Relaxed point defects in Mg2CdZnSe4 (I-42m)

Each is one defect in a periodic cell, named by the atoms that it adds and removes. Nearby atoms may have rearranged, and its site needn't be the most stable one. Unless it was free, the lattice is the bulk crystal's, which may come from another functional.

Rh in place of one Cd atom (Cd5Mg12RhSe24Zn6, charge +2, atomic moments summing to 0.8 μB), relaxed in HSE06:
48
Lattice="2.9591 -8.8773 -5.8528 2.9591 8.8773 -5.8528 8.8773 -2.9591 5.8528" pbc="T T T"
Mg 5.827 -2.95 -8.796
Se 7.275 -4.5 -7.373
Se 10.365 -1.4 -7.383
Se 4.523 -1.372 -7.321
Se 7.297 1.389 -7.298
Se 4.517 4.441 -7.343
Cd 8.823 -2.953 -5.863
Zn 5.981 -5.809 -5.754
Cd 2.957 -2.906 -5.841
Zn 5.895 0.004 -5.81
Cd 2.959 2.89 -5.848
Cd 8.876 2.953 -5.849
Se 13.401 -1.555 -4.628
Se 4.326 7.464 -4.609
Se 7.351 -7.301 -4.396
Se 4.513 -4.461 -4.371
Se 10.401 -4.513 -4.41
Se 7.313 -1.391 -4.378
Se 10.486 1.372 -4.372
Se 7.294 4.547 -4.352
Se 4.484 1.38 -4.321
Mg 5.879 -8.797 -2.98
Mg 3.03 -5.94 -2.964
Mg 11.851 -3.022 -2.975
Mg 8.865 -5.889 -2.908
Mg 5.941 -2.938 -2.9
Mg 2.949 -0.044 -2.879
Mg 8.897 -0.03 -2.931
Mg 5.906 2.946 -2.909
Se 10.294 -7.444 -1.467
Se 10.323 -1.594 -1.521
Se 7.524 1.572 -1.488
Se 7.468 -4.359 -1.441
Se 4.389 -1.534 -1.43
Se 1.49 1.495 -1.213
Se 10.343 4.394 -1.244
Zn 8.817 -8.833 -0.146
Zn 3.009 -3.024 -0.121
Zn 8.908 -2.966 -0.027
Cd 5.985 0.017 0.024
Zn 8.814 2.856 0.127
Se 10.264 -4.339 1.499
Se 7.514 -1.588 1.477
Se 10.278 1.467 1.505
Mg 8.931 -5.933 2.939
Mg 5.929 -2.924 2.934
Mg 8.829 -0.034 2.973
Rh 8.869 -2.969 5.743

Rh in place of one Cd atom (Cd5Mg12RhSe24Zn6, charge +1, atomic moments summing to 1.6 μB), relaxed in HSE06:
48
Lattice="2.9591 -8.8773 -5.8528 2.9591 8.8773 -5.8528 8.8773 -2.9591 5.8528" pbc="T T T"
Mg 5.88 -2.937 -8.84
Se 7.276 -4.505 -7.373
Se 4.522 -1.374 -7.359
Se 10.373 -1.378 -7.392
Se 7.291 1.386 -7.35
Se 4.533 4.443 -7.353
Cd 2.96 -2.907 -5.854
Cd 8.841 -2.946 -5.885
Cd 8.863 2.944 -5.866
Zn 5.95 -5.851 -5.794
Zn 5.893 0.007 -5.843
Cd 2.961 2.908 -5.848
Rh 2.955 8.865 -5.844
Se 13.288 -1.464 -4.641
Se 4.437 7.356 -4.623
Se 7.34 -7.299 -4.391
Se 4.519 -4.47 -4.382
Se 10.406 -4.508 -4.408
Se 7.317 -1.381 -4.391
Se 10.461 1.418 -4.355
Se 4.488 1.367 -4.324
Se 7.333 4.519 -4.337
Mg 5.863 -8.85 -3.024
Mg 2.976 -5.957 -3.02
Mg 11.858 -2.97 -3.007
Mg 8.866 -5.887 -2.918
Mg 5.944 -2.939 -2.917
Mg 8.893 -0.013 -2.928
Mg 5.914 2.94 -2.91
Mg 11.869 2.977 -2.868
Mg 8.91 5.926 -2.87
Mg 2.937 -0.026 -2.836
Se 10.278 -7.436 -1.473
Se 10.306 -1.595 -1.51
Se 7.508 1.56 -1.467
Se 7.474 -4.351 -1.449
Se 4.4 -1.556 -1.441
Se 1.484 1.479 -1.227
Se 10.351 4.408 -1.238
Zn 8.799 -8.81 -0.101
Zn 3.029 -3.046 -0.078
Zn 8.901 -2.966 0.001
Cd 5.967 0.001 0.036
Zn 8.846 2.889 0.097
Se 10.279 -4.342 1.51
Se 7.507 -1.584 1.503
Se 10.266 1.473 1.518
Mg 8.85 -0.05 3.018

Rh in place of one Cd atom (Cd5Mg12RhSe24Zn6, atomic moments summing to 2.5 μB), relaxed in HSE06:
48
Lattice="2.9591 -8.8773 -5.8528 2.9591 8.8773 -5.8528 8.8773 -2.9591 5.8528" pbc="T T T"
Mg 5.91 -2.944 -8.805
Se 7.285 -4.53 -7.338
Se 4.517 -1.4 -7.325
Se 10.417 -1.394 -7.343
Se 7.311 1.392 -7.319
Se 4.53 4.501 -7.33
Zn 5.89 -5.933 -5.854
Cd 8.861 -2.969 -5.87
Cd 2.96 2.946 -5.85
Rh 2.957 8.874 -5.85
Zn 5.907 -0.003 -5.844
Cd 8.872 2.956 -5.843
Se 13.294 -1.463 -4.463
Se 4.449 7.371 -4.461
Se 7.317 -7.313 -4.39
Se 4.518 -4.517 -4.381
Se 10.432 -4.522 -4.392
Se 7.318 -1.401 -4.379
Se 4.507 1.385 -4.357
Se 10.46 1.396 -4.375
Se 7.316 4.538 -4.366
Mg 5.891 -8.876 -2.961
Mg 2.958 -5.945 -2.954
Mg 11.858 -2.964 -2.96
Mg 8.875 -5.917 -2.93
Mg 5.919 -2.961 -2.921
Mg 2.935 -0.004 -2.89
Mg 8.887 -0.002 -2.927
Mg 5.917 2.96 -2.924
Mg 11.844 2.975 -2.9
Se 10.27 -7.48 -1.476
Se 7.479 -4.362 -1.468
Se 4.365 -1.558 -1.464
Se 10.288 -1.579 -1.487
Se 7.499 1.575 -1.473
Se 1.488 1.492 -1.394
Se 10.344 4.418 -1.395
Zn 8.882 -8.895 -0.012
Cd 11.832 -5.921 -0.004
Zn 8.885 -2.965 0
Zn 2.95 -2.949 -0.005
Cd 5.932 0.012 -0.002
Zn 8.904 2.971 0.007
Se 10.281 -4.359 1.475
Se 7.484 -1.562 1.465
Se 10.269 1.537 1.484
Mg 5.943 -2.955 2.949
Mg 8.873 -0.027 2.954

Rh in place of one Cd atom (Cd5Mg12RhSe24Zn6, charge -1, atomic moments summing to 1.7 μB), relaxed in HSE06:
48
Lattice="2.9591 -8.8773 -5.8528 2.9591 8.8773 -5.8528 8.8773 -2.9591 5.8528" pbc="T T T"
Mg 5.932 -2.897 -8.871
Mg 8.805 -0.027 -8.872
Se 7.332 -4.453 -7.361
Se 10.432 -1.35 -7.37
Se 4.514 -1.4 -7.336
Se 7.312 1.396 -7.34
Se 4.533 4.481 -7.35
Zn 5.971 -5.85 -5.851
Cd 8.914 -2.927 -5.881
Zn 5.914 0 -5.865
Cd 2.967 -2.939 -5.825
Zn 11.882 -0.047 -5.821
Cd 8.861 2.943 -5.835
Zn 5.849 5.936 -5.817
Se 13.348 -1.512 -4.537
Se 4.398 7.42 -4.539
Se 7.328 -7.29 -4.354
Se 4.539 -4.492 -4.357
Se 10.417 -4.521 -4.369
Se 7.325 -1.396 -4.381
Se 4.512 1.38 -4.373
Se 10.454 1.385 -4.376
Se 7.304 4.527 -4.374
Mg 2.932 -5.977 -3.015
Mg 11.905 -2.932 -3.013
Mg 8.882 -5.911 -2.884
Mg 5.929 -2.941 -2.897
Mg 8.888 -0.005 -2.913
Mg 5.912 2.956 -2.919
Mg 11.8 2.971 -2.859
Mg 8.891 5.873 -2.862
Mg 2.942 0.035 -2.845
Se 10.294 -1.599 -1.489
Se 7.424 1.499 -1.456
Se 10.287 -7.467 -1.443
Se 7.48 -4.349 -1.432
Se 4.348 -1.579 -1.444
Se 1.623 1.603 -1.365
Se 10.206 4.285 -1.396
Zn 8.896 -2.957 0.04
Cd 11.83 -0.005 -0.004
Zn 8.824 2.897 0.022
Cd 5.891 -0.041 0.063
Se 10.282 -4.355 1.527
Se 7.491 -1.573 1.529
Se 10.254 1.524 1.496
Mg 8.917 -0.041 3.023
Rh 8.865 -2.973 5.54

Rh in place of one Cd atom (Cd5Mg12RhSe24Zn6, charge -3), relaxed in HSE06:
48
Lattice="2.9591 -8.8773 -5.8528 2.9591 8.8773 -5.8528 8.8773 -2.9591 5.8528" pbc="T T T"
Mg 5.93 -2.974 -8.914
Mg 8.729 -0.099 -8.869
Mg 5.78 2.932 -8.879
Se 4.577 -1.37 -7.401
Se 7.33 1.487 -7.353
Se 7.31 -4.496 -7.315
Se 10.422 -1.288 -7.319
Se 4.497 4.567 -7.336
Cd 8.947 -2.948 -5.895
Zn 5.951 0.061 -5.898
Zn 5.901 -5.926 -5.829
Zn 11.793 0.074 -5.688
Cd 8.857 3.013 -5.713
Zn 5.876 5.895 -5.733
Se 13.349 -1.486 -4.641
Se 4.341 7.384 -4.581
Se 4.494 -4.495 -4.395
Se 7.365 -1.339 -4.395
Se 4.561 1.457 -4.408
Se 7.289 -7.356 -4.346
Se 10.36 -4.517 -4.252
Se 10.554 1.622 -4.24
Se 7.418 4.681 -4.248
Mg 11.956 -2.867 -3.065
Mg 5.932 -2.933 -2.974
Mg 2.935 0.005 -2.997
Mg 8.946 0.138 -2.951
Mg 8.838 -5.994 -2.858
Mg 5.98 3.048 -2.935
Se 4.267 -1.65 -1.566
Se 10.332 -1.518 -1.562
Se 10.264 -7.57 -1.486
Se 7.433 -4.371 -1.5
Se 1.732 1.414 -1.363
Se 7.405 1.536 -1.447
Se 9.936 4.099 -1.286
Cd 11.872 -5.953 -0.158
Zn 8.892 -2.922 -0.111
Cd 5.747 -0.029 -0.121
Cd 11.776 0.102 0.02
Zn 8.78 2.751 0.293
Se 7.393 -1.553 1.243
Se 10.362 -4.325 1.272
Se 10.143 1.309 1.73
Mg 6.359 -2.77 3.271
Mg 8.673 -0.621 3.253
Mg 9.102 -5.208 3.356
Rh 8.629 -2.977 4.826

Rh in place of one Cd atom (Cd5Mg12RhSe24Zn6, charge -2, atomic moments summing to 0.9 μB), relaxed in HSE06:
48
Lattice="2.9591 -8.8773 -5.8528 2.9591 8.8773 -5.8528 8.8773 -2.9591 5.8528" pbc="T T T"
Mg 5.967 -2.868 -8.932
Mg 8.743 -0.04 -8.889
Mg 5.843 2.892 -8.873
Se 7.323 -4.426 -7.352
Se 4.562 -1.368 -7.385
Se 10.412 -1.28 -7.347
Se 7.306 1.421 -7.317
Se 4.541 4.435 -7.295
Cd 3.025 -2.993 -5.968
Cd 8.923 -2.898 -5.881
Zn 5.975 -5.837 -5.822
Zn 5.881 0.047 -5.823
Cd 2.975 2.894 -5.796
Cd 8.897 2.906 -5.758
Zn 5.887 5.869 -5.79
Zn 11.856 0.015 -5.702
Se 4.408 7.421 -4.652
Se 13.352 -1.506 -4.57
Se 7.313 -7.308 -4.35
Se 4.527 -4.481 -4.356
Se 7.357 -1.341 -4.366
Se 10.391 -4.497 -4.327
Se 4.411 1.261 -4.264
Se 7.298 4.479 -4.311
Se 10.567 1.536 -4.243
Mg 11.918 -2.868 -3.025
Mg 8.855 -5.916 -2.874
Mg 5.937 -2.914 -2.932
Mg 8.944 0.093 -2.92
Mg 5.84 2.901 -2.912
Mg 8.854 5.912 -2.829
Mg 2.638 -0.193 -2.663
Se 10.25 -7.506 -1.478
Se 7.428 -4.362 -1.453
Se 10.281 -1.567 -1.5
Se 4.366 -1.633 -1.428
Se 7.411 1.515 -1.431
Se 1.638 1.689 -1.399
Se 10.101 4.308 -1.371
Zn 8.877 -2.968 -0.022
Cd 5.876 -0.054 0.044
Zn 8.808 2.903 0.079
Se 10.323 -4.407 1.322
Se 7.471 -1.608 1.503
Se 10.25 1.514 1.513
Mg 8.877 -0.073 3
Mg 9.084 -5.55 3.261
Rh 9.191 -3.286 4.981

Mn in place of one Zn atom (Cd6Mg12MnSe24Zn5, charge +3, atomic moments summing to 2.3 μB), relaxed in r2SCAN+rVV10:
48
Lattice="2.9591 -8.8773 -5.8528 2.9591 8.8773 -5.8528 8.8773 -2.9591 5.8528" pbc="T T T"
Mg 5.987 -2.986 -8.794
Mg 8.892 -0.065 -8.782
Mg 5.873 2.969 -8.797
Se 7.317 -4.557 -7.298
Se 10.45 -1.404 -7.291
Se 4.526 4.545 -7.325
Se 4.573 -1.365 -7.24
Se 7.277 1.359 -7.233
Cd 8.969 -3.063 -5.907
Zn 5.945 -5.975 -5.849
Mn 5.926 -0.002 -5.816
Se 7.294 -1.436 -4.461
Se 4.504 1.409 -4.493
Se 4.545 -4.568 -4.388
Se 13.266 -1.413 -4.415
Se 10.443 1.373 -4.403
Se 7.271 4.541 -4.401
Se 4.501 7.338 -4.405
Se 7.294 -7.324 -4.338
Se 10.479 -4.546 -4.336
Mg 8.873 -5.926 -2.906
Mg 5.85 -2.979 -2.895
Mg 11.834 -2.896 -2.947
Mg 2.939 -0.036 -2.935
Mg 8.854 0.045 -2.927
Mg 5.944 2.953 -2.918
Se 10.286 -7.493 -1.463
Se 7.472 -4.338 -1.477
Se 10.238 -1.56 -1.486
Se 1.602 1.569 -1.49
Se 10.261 4.345 -1.481
Se 4.356 -1.528 -1.448
Se 7.464 1.563 -1.435
Cd 11.736 0.095 -0.092
Zn 8.9 -8.889 -0.001
Zn 2.935 -2.922 -0.01
Zn 8.846 -2.932 -0.01
Cd 5.914 0.01 0.043
Zn 8.897 2.974 -0.012
Cd 11.785 -5.996 0.087
Cd 5.985 -5.829 0.094
Se 10.265 -4.336 1.425
Se 7.48 -1.563 1.467
Se 10.27 1.594 1.494
Mg 8.869 -5.901 2.901
Mg 5.919 -2.955 2.915
Mg 8.885 -0.014 2.92
Cd 8.887 -2.958 5.777

Mn in place of one Zn atom (Cd6Mg12MnSe24Zn5, charge +1, atomic moments summing to 3.8 μB), relaxed in r2SCAN+rVV10:
48
Lattice="2.9591 -8.8773 -5.8528 2.9591 8.8773 -5.8528 8.8773 -2.9591 5.8528" pbc="T T T"
Mg 5.926 -2.968 -8.815
Se 7.298 -4.512 -7.309
Se 4.503 -1.417 -7.327
Se 10.423 -1.385 -7.317
Se 7.327 1.419 -7.323
Se 4.528 4.507 -7.319
Cd 8.884 -2.961 -5.886
Zn 5.912 5.905 -5.851
Zn 5.92 -5.921 -5.846
Mn 5.92 0 -5.843
Se 7.311 -7.304 -4.388
Se 4.522 -4.518 -4.403
Se 10.431 -4.52 -4.401
Se 13.237 -1.397 -4.418
Se 10.447 1.39 -4.399
Se 7.311 4.521 -4.387
Se 4.514 7.316 -4.409
Se 7.304 -1.388 -4.337
Se 4.535 1.39 -4.343
Mg 5.918 -8.882 -2.961
Mg 2.95 -5.911 -2.967
Mg 11.836 -2.948 -2.966
Mg 8.874 -5.918 -2.928
Mg 5.878 -2.986 -2.886
Mg 2.934 -0.039 -2.894
Mg 8.91 0.037 -2.887
Mg 5.956 2.987 -2.878
Mg 11.834 2.954 -2.929
Mg 8.87 5.918 -2.923
Se 10.271 -7.486 -1.476
Se 7.487 -4.355 -1.464
Se 10.281 -1.586 -1.459
Se 1.573 1.574 -1.468
Se 10.272 4.353 -1.47
Se 4.349 -1.567 -1.434
Se 7.483 1.559 -1.429
Zn 8.88 -8.875 -0.019
Cd 5.936 -5.897 0.014
Cd 11.806 -5.938 0.001
Zn 8.863 -2.96 0.007
Cd 5.914 -0.006 0.025
Cd 11.832 0.001 -0.038
Zn 8.893 2.97 -0.007
Se 10.267 -4.358 1.459
Se 7.479 -1.573 1.47
Se 10.278 1.548 1.451
Mg 8.876 -0.009 2.921
Cd 8.883 -2.959 5.82

Mn in place of one Zn atom (Cd6Mg12MnSe24Zn5, charge -1, atomic moments summing to 4 μB), relaxed in r2SCAN+rVV10:
48
Lattice="2.9591 -8.8773 -5.8528 2.9591 8.8773 -5.8528 8.8773 -2.9591 5.8528" pbc="T T T"
Cd 5.915 -0.002 -11.696
Mg 5.91 -2.984 -8.8
Se 4.463 -1.455 -7.363
Se 7.35 1.432 -7.365
Se 7.312 -4.514 -7.312
Se 10.422 -1.412 -7.323
Se 4.528 4.529 -7.318
Zn 5.918 -5.909 -5.851
Mn 5.905 -0.014 -5.889
Zn 11.813 -0.022 -5.86
Cd 8.866 -2.958 -5.802
Cd 2.984 2.969 -5.804
Se 7.317 -7.306 -4.401
Se 4.527 -4.517 -4.393
Se 10.445 -4.545 -4.397
Se 13.227 -1.396 -4.391
Se 10.442 1.392 -4.398
Se 7.311 4.522 -4.393
Se 4.517 7.308 -4.388
Se 7.315 -1.399 -4.338
Se 4.516 1.395 -4.336
Mg 5.934 -8.878 -2.949
Mg 2.956 -5.901 -2.945
Mg 8.881 -5.924 -2.936
Mg 5.915 -2.966 -2.914
Mg 11.816 -2.964 -2.949
Mg 2.948 -0.006 -2.911
Mg 8.899 0 -2.919
Mg 5.919 2.974 -2.916
Mg 11.833 2.951 -2.93
Mg 8.869 5.917 -2.932
Se 10.248 -7.508 -1.471
Se 7.518 -4.336 -1.474
Se 4.359 -1.561 -1.453
Se 10.304 -1.547 -1.458
Se 1.554 1.568 -1.459
Se 7.486 1.563 -1.469
Se 10.274 4.357 -1.471
Cd 5.944 -5.891 -0.009
Cd 11.795 -5.946 0.014
Zn 2.963 -2.955 0.003
Zn 8.907 -2.935 0.001
Cd 5.932 0.004 0.013
Zn 8.878 2.962 -0.009
Se 10.264 -4.352 1.474
Se 7.484 -1.574 1.464
Se 10.248 1.561 1.457
Mg 8.87 -0.004 2.92

Mn in place of one Zn atom (Cd6Mg12MnSe24Zn5, atomic moments summing to 4.5 μB), relaxed in r2SCAN+rVV10:
48
Lattice="2.9591 -8.8773 -5.8528 2.9591 8.8773 -5.8528 8.8773 -2.9591 5.8528" pbc="T T T"
Mg 5.917 -2.972 -8.798
Se 4.482 -1.435 -7.358
Se 7.351 1.435 -7.357
Se 7.301 -4.516 -7.307
Se 10.432 -1.401 -7.324
Se 4.524 4.522 -7.315
Cd 8.883 -2.971 -5.859
Zn 5.907 -5.914 -5.849
Mn 5.917 -0.002 -5.848
Se 7.321 -7.309 -4.407
Se 4.521 -4.508 -4.398
Se 10.436 -4.531 -4.399
Se 13.227 -1.393 -4.397
Se 10.445 1.39 -4.393
Se 7.315 4.521 -4.388
Se 4.523 7.311 -4.398
Se 7.359 -1.434 -4.344
Se 4.483 1.437 -4.341
Mg 5.93 -8.874 -2.949
Mg 2.957 -5.903 -2.945
Mg 8.874 -5.917 -2.931
Mg 5.923 -2.974 -2.909
Mg 11.823 -2.958 -2.946
Mg 2.943 0.001 -2.905
Mg 8.901 -0.003 -2.905
Mg 5.918 2.976 -2.904
Mg 11.835 2.955 -2.924
Mg 8.877 5.916 -2.925
Se 10.261 -7.492 -1.474
Se 7.496 -4.358 -1.451
Se 4.357 -1.566 -1.462
Se 1.548 1.566 -1.45
Se 7.484 1.559 -1.465
Se 10.27 4.351 -1.463
Se 10.285 -1.573 -1.448
Zn 8.869 -8.884 -0.015
Cd 5.932 -5.908 0.008
Cd 11.811 -5.932 -0.009
Zn 2.966 -2.961 -0.003
Zn 8.884 -2.958 0.016
Cd 5.922 -0.003 -0.007
Cd 11.831 0.012 -0.003
Zn 8.873 2.957 -0.003
Cd 11.828 5.913 0.001
Se 10.276 -4.36 1.471
Se 7.478 -1.565 1.463
Se 10.263 1.559 1.455
Mg 8.875 -0.003 2.924

Mn in place of one Zn atom (Cd6Mg12MnSe24Zn5, charge +2, atomic moments summing to 3 μB), loosely relaxed in r2SCAN+rVV10:
48
Lattice="2.9591 -8.8773 -5.8528 2.9591 8.8773 -5.8528 8.8773 -2.9591 5.8528" pbc="T T T"
Mg 5.938 -3.001 -8.82
Mg 8.873 -0.064 -8.776
Mg 5.87 2.958 -8.794
Se 7.297 -4.538 -7.302
Se 4.52 -1.419 -7.304
Se 10.44 -1.396 -7.287
Se 4.538 4.537 -7.315
Se 7.305 1.391 -7.214
Cd 8.924 -3.017 -5.909
Mn 5.89 -0.023 -5.861
Zn 5.928 -5.959 -5.845
Se 4.531 -4.558 -4.386
Se 10.429 -4.546 -4.381
Se 13.257 -1.427 -4.409
Se 7.315 -1.35 -4.421
Se 4.571 1.424 -4.442
Se 10.47 1.399 -4.394
Se 7.307 4.556 -4.383
Se 4.499 7.322 -4.402
Se 7.275 -7.322 -4.339
Mg 11.816 -2.949 -2.969
Mg 8.866 -5.932 -2.909
Mg 5.864 -2.965 -2.91
Mg 2.95 -0.032 -2.937
Mg 8.905 0.067 -2.897
Mg 5.97 2.995 -2.889
Se 10.277 -7.503 -1.471
Se 7.471 -4.334 -1.482
Se 10.263 -1.577 -1.482
Se 1.597 1.565 -1.492
Se 10.269 4.348 -1.47
Se 4.357 -1.535 -1.449
Se 7.461 1.556 -1.427
Cd 11.781 0.052 -0.088
Zn 8.901 -8.884 0.005
Cd 11.782 -5.99 0.046
Zn 2.96 -2.939 0.002
Zn 8.848 -2.938 -0.007
Zn 8.882 2.969 -0.017
Cd 5.977 -5.843 0.079
Cd 5.902 0.007 0.054
Se 10.272 -4.34 1.428
Se 10.264 1.555 1.45
Se 7.477 -1.568 1.467
Mg 8.886 -5.898 2.921
Mg 5.925 -2.95 2.939
Mg 8.882 -0.018 2.916
Cd 8.893 -2.963 5.79

Mn in place of one Zn atom (Cd6Mg12MnSe24Zn5, charge +2, atomic moments summing to 3.1 μB), relaxed in HSE06:
48
Lattice="2.9591 -8.8773 -5.8528 2.9591 8.8773 -5.8528 8.8773 -2.9591 5.8528" pbc="T T T"
Mg 5.933 -3.001 -8.817
Mg 8.883 -0.063 -8.781
Mg 5.866 2.964 -8.797
Se 7.3 -4.527 -7.299
Se 4.505 -1.438 -7.335
Se 10.436 -1.407 -7.293
Se 7.346 1.43 -7.277
Se 4.528 4.537 -7.322
Cd 8.911 -3.004 -5.891
Mn 5.892 -0.022 -5.872
Zn 5.921 -5.956 -5.849
Zn 11.846 -0.005 -5.846
Se 10.424 -4.55 -4.379
Se 4.525 -4.543 -4.383
Se 7.341 -1.386 -4.378
Se 13.248 -1.426 -4.397
Se 4.535 1.449 -4.402
Se 10.46 1.407 -4.384
Se 7.316 4.548 -4.376
Se 4.5 7.32 -4.394
Se 7.287 -7.329 -4.35
Mg 11.814 -2.959 -2.965
Mg 8.863 -5.94 -2.909
Mg 5.869 -2.965 -2.902
Mg 2.949 -0.022 -2.931
Mg 8.903 0.054 -2.898
Mg 5.958 2.993 -2.894
Se 10.275 -7.503 -1.473
Se 7.477 -4.34 -1.478
Se 10.278 -1.569 -1.479
Se 4.357 -1.533 -1.455
Se 1.577 1.561 -1.486
Se 10.277 4.356 -1.47
Se 7.459 1.554 -1.444
Cd 11.799 0.044 -0.071
Cd 11.79 -5.976 0.026
Zn 2.961 -2.946 0.002
Zn 8.863 -2.937 -0.004
Cd 5.911 0.004 0.034
Zn 8.882 2.962 -0.026
Cd 5.968 -5.853 0.065
Se 10.286 -4.346 1.437
Se 7.473 -1.563 1.468
Se 10.264 1.55 1.455
Mg 8.886 -5.892 2.918
Mg 5.93 -2.95 2.937
Mg 8.876 -0.018 2.916
Cd 8.888 -2.962 5.812

Mn in place of one Zn atom (Cd6Mg12MnSe24Zn5, charge +1, atomic moments summing to 3.8 μB), relaxed in HSE06:
48
Lattice="2.9591 -8.8773 -5.8528 2.9591 8.8773 -5.8528 8.8773 -2.9591 5.8528" pbc="T T T"
Mg 5.922 -2.964 -8.811
Se 7.296 -4.51 -7.318
Se 4.49 -1.426 -7.343
Se 10.422 -1.386 -7.329
Se 7.337 1.425 -7.34
Se 4.531 4.509 -7.327
Cd 8.883 -2.961 -5.888
Mn 5.918 -0.001 -5.855
Zn 5.916 -5.924 -5.848
Zn 5.914 5.91 -5.845
Se 7.32 -7.309 -4.39
Se 4.518 -4.509 -4.398
Se 10.427 -4.519 -4.39
Se 13.237 -1.397 -4.402
Se 10.444 1.394 -4.386
Se 7.315 4.518 -4.376
Se 4.511 7.319 -4.393
Se 7.315 -1.4 -4.315
Se 4.52 1.398 -4.319
Mg 5.921 -8.875 -2.963
Mg 2.957 -5.911 -2.965
Mg 11.838 -2.951 -2.964
Mg 8.871 -5.923 -2.929
Mg 5.878 -2.99 -2.885
Mg 2.93 -0.038 -2.889
Mg 8.912 0.034 -2.886
Mg 5.954 2.988 -2.88
Se 10.268 -7.487 -1.487
Se 7.495 -4.352 -1.473
Se 10.286 -1.587 -1.465
Se 1.566 1.573 -1.478
Se 10.273 4.353 -1.475
Se 4.352 -1.565 -1.449
Se 7.476 1.552 -1.446
Zn 8.877 -8.875 -0.014
Cd 5.937 -5.898 0.007
Cd 11.807 -5.938 -0.005
Zn 8.868 -2.96 0.013
Cd 5.915 -0.009 0.018
Cd 11.835 0.001 -0.037
Zn 8.887 2.963 -0.011
Se 10.278 -4.364 1.468
Se 7.476 -1.565 1.475
Se 10.278 1.546 1.462
Mg 8.878 -5.92 2.923
Mg 5.915 -2.957 2.927
Mg 8.872 -0.01 2.922
Cd 8.882 -2.955 5.828

Mn in place of one Zn atom (Cd6Mg12MnSe24Zn5, atomic moments summing to 4.6 μB), relaxed in HSE06:
48
Lattice="2.9591 -8.8773 -5.8528 2.9591 8.8773 -5.8528 8.8773 -2.9591 5.8528" pbc="T T T"
Mg 5.912 -2.969 -8.796
Se 4.48 -1.434 -7.365
Se 7.351 1.435 -7.367
Se 7.303 -4.512 -7.32
Se 10.431 -1.399 -7.333
Se 4.523 4.519 -7.327
Zn 5.911 -5.915 -5.851
Cd 8.88 -2.967 -5.858
Zn 11.828 -0.007 -5.858
Cd 14.786 -2.963 -5.849
Mn 5.918 -0.001 -5.849
Se 7.328 -7.314 -4.4
Se 4.52 -4.502 -4.392
Se 10.434 -4.53 -4.391
Se 13.228 -1.396 -4.38
Se 10.44 1.391 -4.378
Se 7.316 4.518 -4.378
Se 4.519 7.312 -4.384
Se 7.356 -1.432 -4.333
Se 4.484 1.433 -4.331
Mg 5.93 -8.871 -2.95
Mg 2.962 -5.903 -2.947
Mg 8.874 -5.919 -2.931
Mg 5.923 -2.974 -2.909
Mg 11.823 -2.963 -2.944
Mg 2.944 0.002 -2.903
Mg 8.898 -0.006 -2.905
Mg 5.916 2.975 -2.906
Se 10.259 -7.49 -1.48
Se 7.494 -4.359 -1.462
Se 4.357 -1.565 -1.472
Se 10.29 -1.573 -1.459
Se 1.546 1.565 -1.459
Se 7.482 1.559 -1.478
Se 10.271 4.351 -1.474
Cd 5.931 -5.911 0.004
Cd 11.814 -5.93 -0.011
Zn 2.962 -2.961 0
Zn 8.885 -2.96 0.011
Cd 5.924 -0.003 -0.01
Cd 11.834 0.008 -0.001
Zn 8.874 2.955 -0.003
Se 10.282 -4.359 1.478
Se 7.478 -1.562 1.469
Se 10.265 1.556 1.465
Mg 8.879 -5.919 2.926
Mg 5.92 -2.959 2.925
Mg 8.873 -0.002 2.926

Mn in place of one Zn atom (Cd6Mg12MnSe24Zn5, charge +3, atomic moments summing to 2.4 μB), relaxed in HSE06:
48
Lattice="2.9591 -8.8773 -5.8528 2.9591 8.8773 -5.8528 8.8773 -2.9591 5.8528" pbc="T T T"
Mg 5.996 -3.009 -8.816
Mg 8.897 -0.069 -8.789
Mg 5.856 2.977 -8.807
Se 7.323 -4.536 -7.272
Se 4.588 -1.404 -7.303
Se 10.45 -1.412 -7.295
Se 7.28 1.377 -7.298
Se 4.508 4.543 -7.336
Zn 5.927 -5.966 -5.851
Cd 8.964 -3.037 -5.882
Cd 2.933 -3.013 -5.782
Mn 5.915 0.009 -5.784
Se 4.533 -4.556 -4.378
Se 7.321 -1.471 -4.405
Se 13.259 -1.413 -4.414
Se 10.435 1.377 -4.403
Se 4.487 1.468 -4.42
Se 7.286 4.54 -4.399
Se 4.517 7.324 -4.411
Se 7.302 -7.325 -4.342
Se 10.484 -4.545 -4.336
Mg 8.877 -5.927 -2.91
Mg 5.858 -2.992 -2.884
Mg 11.841 -2.9 -2.944
Mg 2.931 -0.014 -2.936
Mg 8.861 0.036 -2.924
Mg 5.932 2.984 -2.906
Se 10.299 -7.472 -1.462
Se 7.464 -4.364 -1.462
Se 10.253 -1.559 -1.477
Se 4.362 -1.519 -1.465
Se 1.573 1.561 -1.476
Se 7.455 1.559 -1.455
Se 10.27 4.353 -1.479
Cd 11.758 0.081 -0.074
Zn 8.901 -8.88 -0.012
Zn 2.953 -2.937 -0.036
Zn 8.847 -2.938 -0.008
Cd 5.916 0.012 0.027
Zn 8.887 2.963 -0.031
Cd 5.954 -5.863 0.079
Se 10.275 -4.346 1.434
Se 7.471 -1.558 1.469
Se 10.262 1.584 1.485
Mg 8.858 -5.9 2.894
Mg 5.92 -2.958 2.919
Mg 8.879 -0.011 2.919
Cd 8.883 -2.967 5.801
